Relaxed crystal structures

Mn9Se8Br2 (P2), relaxed in r2SCAN+rVV10:
{"group": "P2", "cell": {"a": 9.17, "b": 5.738, "c": 9.171, "beta": 90.59}, "sites": [["Mn", "2e", 0.4008, 0, 0.2005], ["Mn", "2e", 0.8024, -0.0128, 0.393], ["Mn", "2e", 0.2928, 0.5215, 0.8867], ["Mn", "2e", 0.0845, 0.5158, 0.3033], ["Mn", "1d", 0.5, 0.5012, 0.5], ["Br", "2e", 0.1942, 0.2538, 0.0962], ["Se", "2e", 0.6003, 0.2517, 0.2995], ["Se", "1b", 0, 0.2453, 0.5], ["Se", "2e", 0.9079, 0.7766, 0.1832], ["Se", "2e", 0.2981, 0.7507, 0.3979], ["Se", "1c", 0.5, 0.751, 0]]}

Mn3Se4 (Fd-3m), relaxed in r2SCAN+rVV10:
{"group": "Fd-3m", "origin": 2, "cell": {"a": 10.697}, "sites": [["Mn", "8a", 0.125, 0.125, 0.125], ["Mn", "16d", 0.5, 0.5, 0.5], ["Se", "32e", 0.2589, 0.2589, 0.2589]]}

Mn3Se2Br2 (Imma), relaxed in r2SCAN+rVV10:
{"group": "Imma", "cell": {"a": 7.787, "b": 7.893, "c": 10.995}, "sites": [["Mn", "4e", 0, 0.25, 0.8337], ["Mn", "4b", 0, 0, 0.5], ["Mn", "4c", 0.25, 0.25, 0.25], ["Se", "8h", 0, 0.4745, 0.2687], ["Br", "8i", 0.245, 0.25, -0.0069]]}

MnSe (P-43m), relaxed in r2SCAN+rVV10:
{"group": "P-43m", "cell": {"a": 5.868}, "sites": [["Mn", "1a", 0, 0, 0], ["Mn", "3d", 0.5, 0, 0], ["Se", "4e", 0.246, 0.246, 0.246]]}

MnBi (P63/mmc), relaxed in r2SCAN+rVV10:
{"group": "P6_3/mmc", "cell": {"a": 4.282, "c": 5.99}, "sites": [["Mn", "2a", 0, 0, 0], ["Bi", "2c", "1/3", "2/3", 0.25]]}

Mn5Bi2Se2 (P-3m1), relaxed in r2SCAN+rVV10:
{"group": "P-3m1", "cell": {"a": 4.334, "c": 13.395}, "sites": [["Mn", "1a", 0, 0, 0], ["Bi", "2d", "1/3", "2/3", 0.1211], ["Mn", "2d", "2/3", "1/3", 0.208], ["Mn", "2d", "1/3", "2/3", 0.3394], ["Se", "2d", "2/3", "1/3", 0.3914]]}

Mn5Se4Br2 (C2), relaxed in r2SCAN+rVV10:
{"group": "C2", "cell": {"a": 14.763, "b": 6.153, "c": 6.108, "beta": 90.55}, "sites": [["Mn", "2a", 0, 0, 0], ["Mn", "2a", 0, 0.4988, 0], ["Mn", "2b", 0, 0.5053, 0.5], ["Mn", "4c", 0.2487, 0.8516, 0.6833], ["Se", "4c", 0.0876, 0.2553, 0.2482], ["Se", "4c", 0.0878, 0.7489, 0.7585], ["Br", "4c", 0.2498, 0.7616, 0.2707]]}

Bi2Mn3Se6 (C222), relaxed in r2SCAN+rVV10:
{"group": "C222", "cell": {"a": 5.88, "b": 17.044, "c": 5.935}, "sites": [["Bi", "4k", 0.25, 0.25, 0.7751], ["Mn", "2a", 0, 0, 0], ["Mn", "2b", 0, 0.5, 0], ["Mn", "2c", 0.5, 0, 0.5], ["Se", "8l", 0.2508, 0.4207, 0.7502], ["Se", "4k", 0.25, 0.25, 0.2434]]}
